Relaxed structures from a DFT study of the reaction Ge2H6(g) → GeH3* + GeH3* (dissociative adsorption) at the two atoms of the upper terrace's last dimer (bare Si and bare Si) on otherwise H-covered Si(001)-2×1 with rebonded SB steps

They can include metastable forms and reference structures, such as a clean host or a free molecule. Learned potentials proposed many of the starting structures, and made any amorphous part.

A slab (Ge2H96Si204), relaxed in r2SCAN+rVV10 with the first 128 atoms held:
302
Lattice="15.3748 0 0 0 30.7495 0 0 0 27.5" pbc="T T F"
H 1.922 0.789 6
H 5.766 0.789 6
H 9.609 0.789 6
H 13.453 0.789 6
H 1.922 3.055 6
H 5.766 3.055 6
H 9.609 3.055 6
H 13.453 3.055 6
H 1.922 4.633 6
H 5.766 4.633 6
H 9.609 4.633 6
H 13.453 4.633 6
H 1.922 6.899 6
H 5.766 6.899 6
H 9.609 6.899 6
H 13.453 6.899 6
H 1.922 8.476 6
H 5.766 8.476 6
H 9.609 8.476 6
H 13.453 8.476 6
H 1.922 10.742 6
H 5.766 10.742 6
H 9.609 10.742 6
H 13.453 10.742 6
H 1.922 12.32 6
H 5.766 12.32 6
H 9.609 12.32 6
H 13.453 12.32 6
H 1.922 14.586 6
H 5.766 14.586 6
H 9.609 14.586 6
H 13.453 14.586 6
H 1.922 16.164 6
H 5.766 16.164 6
H 9.609 16.164 6
H 13.453 16.164 6
H 1.922 18.43 6
H 5.766 18.43 6
H 9.609 18.43 6
H 13.453 18.43 6
H 1.922 20.007 6
H 5.766 20.007 6
H 9.609 20.007 6
H 13.453 20.007 6
H 1.922 22.273 6
H 5.766 22.273 6
H 9.609 22.273 6
H 13.453 22.273 6
H 1.922 23.851 6
H 5.766 23.851 6
H 9.609 23.851 6
H 13.453 23.851 6
H 1.922 26.117 6
H 5.766 26.117 6
H 9.609 26.117 6
H 13.453 26.117 6
H 1.922 27.695 6
H 5.766 27.695 6
H 9.609 27.695 6
H 13.453 27.695 6
H 1.922 29.961 6
H 5.766 29.961 6
H 9.609 29.961 6
H 13.453 29.961 6
Si 1.922 1.922 6.968
Si 5.766 1.922 6.968
Si 9.609 1.922 6.968
Si 13.453 1.922 6.968
Si 1.922 5.766 6.968
Si 5.766 5.766 6.968
Si 9.609 5.766 6.968
Si 13.453 5.766 6.968
Si 1.922 9.609 6.968
Si 5.766 9.609 6.968
Si 9.609 9.609 6.968
Si 13.453 9.609 6.968
Si 1.922 13.453 6.968
Si 5.766 13.453 6.968
Si 9.609 13.453 6.968
Si 13.453 13.453 6.968
Si 1.922 17.297 6.968
Si 5.766 17.297 6.968
Si 9.609 17.297 6.968
Si 13.453 17.297 6.968
Si 1.922 21.14 6.968
Si 5.766 21.14 6.968
Si 9.609 21.14 6.968
Si 13.453 21.14 6.968
Si 1.922 24.984 6.968
Si 5.766 24.984 6.968
Si 9.609 24.984 6.968
Si 13.453 24.984 6.968
Si 1.922 28.828 6.968
Si 5.766 28.828 6.968
Si 9.609 28.828 6.968
Si 13.453 28.828 6.968
Si 0 1.922 8.327
Si 3.844 1.922 8.327
Si 7.687 1.922 8.327
Si 11.531 1.922 8.327
Si 0 5.766 8.327
Si 3.844 5.766 8.327
Si 7.687 5.766 8.327
Si 11.531 5.766 8.327
Si 0 9.609 8.327
Si 3.844 9.609 8.327
Si 7.687 9.609 8.327
Si 11.531 9.609 8.327
Si 0 13.453 8.327
Si 3.844 13.453 8.327
Si 7.687 13.453 8.327
Si 11.531 13.453 8.327
Si 0 17.297 8.327
Si 3.844 17.297 8.327
Si 7.687 17.297 8.327
Si 11.531 17.297 8.327
Si 0 21.14 8.327
Si 3.844 21.14 8.327
Si 7.687 21.14 8.327
Si 11.531 21.14 8.327
Si 0 24.984 8.327
Si 3.844 24.984 8.327
Si 7.687 24.984 8.327
Si 11.531 24.984 8.327
Si 0 28.828 8.327
Si 3.844 28.828 8.327
Si 7.687 28.828 8.327
Si 11.531 28.828 8.327
Si 0 3.844 9.63
Si 3.843 3.844 9.63
Si 7.688 3.844 9.63
Si 11.531 3.844 9.63
Si 3.863 11.526 9.616
Si 7.667 11.526 9.615
Si 11.551 11.526 9.615
Si 15.355 11.526 9.616
Si 3.863 26.91 9.615
Si 7.668 26.911 9.615
Si 11.551 26.911 9.616
Si 15.355 26.911 9.615
Si 3.868 15.38 9.669
Si 7.662 15.38 9.668
Si 11.556 15.38 9.668
Si 15.351 15.38 9.669
Si 3.876 19.218 9.711
Si 7.654 19.219 9.71
Si 11.565 19.219 9.71
Si 15.342 19.218 9.711
Si 3.869 23.056 9.669
Si 7.663 23.056 9.669
Si 11.556 23.056 9.669
Si 15.35 23.056 9.669
Si 3.846 7.718 9.794
Si 7.686 7.718 9.794
Si 11.533 7.718 9.795
Si 15.373 7.718 9.794
Si 3.846 30.719 9.794
Si 7.686 30.719 9.794
Si 11.533 30.719 9.794
Si 15.373 30.719 9.794
Si 1.922 3.844 10.944
Si 5.766 3.844 10.944
Si 9.609 3.843 10.944
Si 13.453 3.844 10.944
Si 1.922 11.498 10.87
Si 9.609 11.494 10.867
Si 1.922 26.94 10.869
Si 9.609 26.94 10.869
Si 5.765 11.579 10.958
Si 13.453 11.579 10.958
Si 1.922 15.381 10.954
Si 9.609 15.381 10.952
Si 1.922 19.218 11.007
Si 9.609 19.222 11.002
Si 1.922 23.055 10.953
Si 9.609 23.057 10.953
Si 5.766 26.857 10.958
Si 13.453 26.857 10.958
Si 5.765 15.429 11.072
Si 13.453 15.428 11.072
Si 5.766 23.009 11.073
Si 13.453 23.009 11.073
Si 1.922 7.758 11.234
Si 5.766 7.778 11.245
Si 9.609 7.757 11.235
Si 13.453 7.777 11.245
Si 5.765 19.219 11.174
Si 13.453 19.219 11.174
Si 1.922 30.679 11.234
Si 5.766 30.659 11.245
Si 9.609 30.679 11.234
Si 13.453 30.659 11.245
Si 1.921 13.394 12.163
Si 9.609 13.392 12.156
Si 1.922 25.043 12.161
Si 9.609 25.044 12.161
Si 5.764 13.471 12.337
Si 13.454 13.471 12.337
Si 1.922 17.269 12.306
Si 9.609 17.273 12.298
Si 1.922 21.167 12.304
Si 9.609 21.168 12.304
Si 5.766 24.966 12.338
Si 13.453 24.966 12.338
Si 1.922 2.01 12.428
Si 5.766 2.003 12.426
Si 9.609 2.01 12.429
Si 13.453 2.003 12.426
Si 1.922 5.678 12.428
Si 5.766 5.684 12.426
Si 9.609 5.677 12.428
Si 13.453 5.684 12.426
Si 1.922 9.849 12.526
Si 9.609 9.848 12.525
Si 1.922 28.588 12.525
Si 9.609 28.588 12.525
Si 5.766 9.879 12.56
Si 13.453 9.879 12.56
Si 5.765 17.273 12.555
Si 13.454 17.273 12.555
Si 5.766 21.164 12.557
Si 13.453 21.164 12.557
Si 5.766 28.557 12.559
Si 13.453 28.558 12.559
Si -0.001 2.638 13.641
Si 3.845 2.638 13.641
Si 7.686 2.638 13.641
Si 11.533 2.638 13.642
Si 3.845 5.049 13.641
Si 7.686 5.049 13.642
Si 11.533 5.049 13.641
Si 15.373 5.049 13.641
Si 0.061 13.133 13.569
Si 3.782 13.133 13.569
Si 7.752 13.133 13.559
Si 11.466 13.133 13.56
Si 0.063 25.303 13.567
Si 3.781 25.303 13.567
Si 7.75 25.303 13.567
Si 11.469 25.303 13.567
Si 0.023 10.634 13.737
Si 3.82 10.634 13.737
Si 7.711 10.636 13.736
Si 11.507 10.635 13.736
Si 0.024 27.802 13.736
Si 3.82 27.802 13.736
Si 7.711 27.802 13.736
Si 11.507 27.802 13.736
Si 0.115 17.181 13.806
Si 3.73 17.181 13.806
Si 7.806 17.184 13.796
Si 11.413 17.184 13.796
Si 0.116 21.256 13.805
Si 3.728 21.256 13.805
Si 7.803 21.256 13.805
Si 11.415 21.256 13.804
Si 0.713 15.067 14.899
Si 3.13 15.067 14.899
Si 8.398 15.07 14.899
Si 10.82 15.07 14.899
Si 0.712 23.37 14.901
Si 3.132 23.37 14.9
Si 8.399 23.37 14.901
Si 10.819 23.37 14.9
H -0.001 2.112 15.039
H 3.845 2.112 15.039
H 7.687 2.111 15.039
H 11.532 2.111 15.039
H -0.001 5.575 15.039
H 3.844 5.575 15.039
H 7.686 5.575 15.039
H 11.532 5.575 15.039
Si 0.715 19.218 14.982
Si 3.13 19.218 14.982
Si 8.402 19.218 14.982
Si 10.817 19.218 14.982
H 0.039 10.143 15.146
H 3.805 10.143 15.146
H 7.727 10.146 15.147
H 11.491 10.145 15.147
H 0.039 28.293 15.146
H 3.804 28.293 15.146
H 7.727 28.293 15.146
H 11.492 28.293 15.146
H 0.245 15.068 16.317
H 3.599 15.066 16.317
H 0.226 23.37 16.313
H 3.617 23.37 16.313
H 7.914 23.37 16.314
H 11.305 23.369 16.313
H 0.22 19.219 16.392
H 3.623 19.219 16.392
H 7.907 19.216 16.391
H 11.312 19.217 16.391
Ge 7.574 15.079 17.127
Ge 11.636 15.083 17.13
H 13.164 15.053 17.12
H 6.053 15.216 17.11
H 7.93 13.78 17.846
H 11.138 13.862 17.9
H 8.15 16.248 17.924
H 11.188 16.34 17.872

A slab (Ge2H96Si204), relaxed in r2SCAN+rVV10 with the first 128 atoms held:
302
Lattice="15.3748 0 0 0 30.7495 0 0 0 27.5" pbc="T T F"
H 1.922 0.789 6
H 5.766 0.789 6
H 9.609 0.789 6
H 13.453 0.789 6
H 1.922 3.055 6
H 5.766 3.055 6
H 9.609 3.055 6
H 13.453 3.055 6
H 1.922 4.633 6
H 5.766 4.633 6
H 9.609 4.633 6
H 13.453 4.633 6
H 1.922 6.899 6
H 5.766 6.899 6
H 9.609 6.899 6
H 13.453 6.899 6
H 1.922 8.476 6
H 5.766 8.476 6
H 9.609 8.476 6
H 13.453 8.476 6
H 1.922 10.742 6
H 5.766 10.742 6
H 9.609 10.742 6
H 13.453 10.742 6
H 1.922 12.32 6
H 5.766 12.32 6
H 9.609 12.32 6
H 13.453 12.32 6
H 1.922 14.586 6
H 5.766 14.586 6
H 9.609 14.586 6
H 13.453 14.586 6
H 1.922 16.164 6
H 5.766 16.164 6
H 9.609 16.164 6
H 13.453 16.164 6
H 1.922 18.43 6
H 5.766 18.43 6
H 9.609 18.43 6
H 13.453 18.43 6
H 1.922 20.007 6
H 5.766 20.007 6
H 9.609 20.007 6
H 13.453 20.007 6
H 1.922 22.273 6
H 5.766 22.273 6
H 9.609 22.273 6
H 13.453 22.273 6
H 1.922 23.851 6
H 5.766 23.851 6
H 9.609 23.851 6
H 13.453 23.851 6
H 1.922 26.117 6
H 5.766 26.117 6
H 9.609 26.117 6
H 13.453 26.117 6
H 1.922 27.695 6
H 5.766 27.695 6
H 9.609 27.695 6
H 13.453 27.695 6
H 1.922 29.961 6
H 5.766 29.961 6
H 9.609 29.961 6
H 13.453 29.961 6
Si 1.922 1.922 6.968
Si 5.766 1.922 6.968
Si 9.609 1.922 6.968
Si 13.453 1.922 6.968
Si 1.922 5.766 6.968
Si 5.766 5.766 6.968
Si 9.609 5.766 6.968
Si 13.453 5.766 6.968
Si 1.922 9.609 6.968
Si 5.766 9.609 6.968
Si 9.609 9.609 6.968
Si 13.453 9.609 6.968
Si 1.922 13.453 6.968
Si 5.766 13.453 6.968
Si 9.609 13.453 6.968
Si 13.453 13.453 6.968
Si 1.922 17.297 6.968
Si 5.766 17.297 6.968
Si 9.609 17.297 6.968
Si 13.453 17.297 6.968
Si 1.922 21.14 6.968
Si 5.766 21.14 6.968
Si 9.609 21.14 6.968
Si 13.453 21.14 6.968
Si 1.922 24.984 6.968
Si 5.766 24.984 6.968
Si 9.609 24.984 6.968
Si 13.453 24.984 6.968
Si 1.922 28.828 6.968
Si 5.766 28.828 6.968
Si 9.609 28.828 6.968
Si 13.453 28.828 6.968
Si 0 1.922 8.327
Si 3.844 1.922 8.327
Si 7.687 1.922 8.327
Si 11.531 1.922 8.327
Si 0 5.766 8.327
Si 3.844 5.766 8.327
Si 7.687 5.766 8.327
Si 11.531 5.766 8.327
Si 0 9.609 8.327
Si 3.844 9.609 8.327
Si 7.687 9.609 8.327
Si 11.531 9.609 8.327
Si 0 13.453 8.327
Si 3.844 13.453 8.327
Si 7.687 13.453 8.327
Si 11.531 13.453 8.327
Si 0 17.297 8.327
Si 3.844 17.297 8.327
Si 7.687 17.297 8.327
Si 11.531 17.297 8.327
Si 0 21.14 8.327
Si 3.844 21.14 8.327
Si 7.687 21.14 8.327
Si 11.531 21.14 8.327
Si 0 24.984 8.327
Si 3.844 24.984 8.327
Si 7.687 24.984 8.327
Si 11.531 24.984 8.327
Si 0 28.828 8.327
Si 3.844 28.828 8.327
Si 7.687 28.828 8.327
Si 11.531 28.828 8.327
Si 0 3.844 9.63
Si 3.844 3.844 9.63
Si 7.688 3.844 9.63
Si 11.531 3.844 9.63
Si 3.863 11.526 9.616
Si 7.667 11.526 9.615
Si 11.551 11.526 9.615
Si 15.355 11.526 9.616
Si 3.863 26.911 9.616
Si 7.668 26.91 9.616
Si 11.551 26.911 9.616
Si 15.355 26.911 9.616
Si 3.868 15.38 9.669
Si 7.663 15.381 9.668
Si 11.556 15.38 9.668
Si 15.351 15.38 9.669
Si 3.876 19.218 9.711
Si 7.654 19.219 9.71
Si 11.566 19.219 9.71
Si 15.343 19.218 9.711
Si 3.869 23.056 9.669
Si 7.663 23.056 9.669
Si 11.556 23.056 9.669
Si 15.35 23.056 9.669
Si 3.846 7.718 9.795
Si 7.685 7.718 9.795
Si 11.533 7.718 9.795
Si 15.373 7.718 9.795
Si 3.846 30.719 9.795
Si 7.685 30.719 9.795
Si 11.533 30.719 9.794
Si 15.373 30.719 9.795
Si 1.922 3.844 10.944
Si 5.766 3.844 10.944
Si 9.609 3.844 10.944
Si 13.453 3.844 10.944
Si 1.921 11.498 10.87
Si 9.608 11.494 10.867
Si 1.922 26.939 10.869
Si 9.609 26.94 10.869
Si 5.765 11.579 10.957
Si 13.453 11.579 10.958
Si 1.922 15.381 10.955
Si 9.61 15.381 10.951
Si 1.922 19.217 11.007
Si 9.61 19.222 11.002
Si 1.922 23.056 10.953
Si 9.609 23.057 10.953
Si 5.765 26.857 10.958
Si 13.453 26.857 10.958
Si 5.765 15.428 11.072
Si 13.453 15.428 11.073
Si 5.766 23.009 11.073
Si 13.453 23.009 11.073
Si 1.922 7.758 11.234
Si 5.766 7.778 11.245
Si 9.609 7.758 11.235
Si 13.453 7.778 11.245
Si 5.766 19.219 11.174
Si 13.453 19.219 11.174
Si 1.922 30.679 11.234
Si 5.765 30.659 11.245
Si 9.609 30.679 11.234
Si 13.453 30.659 11.245
Si 1.921 13.393 12.164
Si 9.607 13.393 12.155
Si 1.922 25.043 12.161
Si 9.609 25.043 12.161
Si 5.763 13.471 12.336
Si 13.453 13.471 12.338
Si 1.923 17.268 12.307
Si 9.612 17.272 12.297
Si 1.922 21.167 12.304
Si 9.609 21.168 12.304
Si 5.766 24.967 12.338
Si 13.453 24.966 12.338
Si 1.922 2.01 12.428
Si 5.766 2.003 12.426
Si 9.609 2.01 12.428
Si 13.453 2.003 12.426
Si 1.922 5.678 12.428
Si 5.765 5.684 12.426
Si 9.609 5.678 12.428
Si 13.453 5.684 12.426
Si 1.922 9.849 12.526
Si 9.608 9.849 12.526
Si 1.922 28.588 12.525
Si 9.609 28.588 12.526
Si 5.766 9.879 12.56
Si 13.452 9.879 12.56
Si 5.765 17.272 12.555
Si 13.454 17.272 12.556
Si 5.766 21.164 12.556
Si 13.453 21.164 12.556
Si 5.766 28.557 12.559
Si 13.453 28.557 12.56
Si -0.002 2.638 13.642
Si 3.845 2.638 13.642
Si 7.686 2.638 13.642
Si 11.533 2.638 13.641
Si 3.845 5.049 13.642
Si 7.686 5.049 13.642
Si 11.533 5.049 13.642
Si 15.373 5.049 13.642
Si 0.06 13.133 13.57
Si 3.782 13.133 13.569
Si 7.75 13.134 13.559
Si 11.464 13.132 13.558
Si 0.062 25.303 13.567
Si 3.781 25.303 13.567
Si 7.75 25.303 13.567
Si 11.469 25.303 13.567
Si 0.023 10.634 13.738
Si 3.82 10.634 13.737
Si 7.71 10.636 13.737
Si 11.507 10.636 13.737
Si 0.024 27.802 13.737
Si 3.82 27.802 13.736
Si 7.711 27.802 13.737
Si 11.507 27.802 13.737
Si 0.115 17.18 13.806
Si 3.731 17.18 13.807
Si 7.808 17.183 13.793
Si 11.413 17.181 13.798
Si 0.116 21.256 13.804
Si 3.729 21.256 13.804
Si 7.803 21.255 13.804
Si 11.415 21.255 13.804
Si 0.714 15.067 14.901
Si 3.132 15.067 14.901
Si 8.395 15.07 14.901
Si 10.819 15.066 14.902
Si 0.712 23.369 14.9
Si 3.132 23.37 14.901
Si 8.399 23.369 14.901
Si 10.819 23.369 14.9
H -0.001 2.112 15.039
H 3.844 2.112 15.039
H 7.686 2.112 15.039
H 11.532 2.112 15.039
H -0.001 5.575 15.039
H 3.845 5.575 15.039
H 7.687 5.575 15.039
H 11.532 5.575 15.039
Si 0.715 19.218 14.982
Si 3.13 19.219 14.982
Si 8.402 19.216 14.98
Si 10.817 19.217 14.981
H 0.039 10.141 15.147
H 3.805 10.142 15.147
H 7.726 10.147 15.147
H 11.492 10.147 15.147
H 0.04 28.293 15.146
H 3.804 28.293 15.146
H 7.727 28.293 15.146
H 11.491 28.293 15.146
H 0.246 15.069 16.319
H 3.603 15.065 16.317
H 0.228 23.369 16.314
H 3.617 23.369 16.314
H 7.915 23.369 16.314
H 11.303 23.368 16.314
H 0.222 19.218 16.392
H 3.622 19.22 16.392
H 7.906 19.211 16.389
H 11.311 19.219 16.391
H 13.149 14.82 17.121
Ge 11.637 15.04 17.132
Ge 7.551 15.117 17.124
H 6.091 15.572 17.105
H 7.611 13.733 17.768
H 10.996 13.904 17.927
H 11.349 16.356 17.851
H 8.342 16.091 17.996
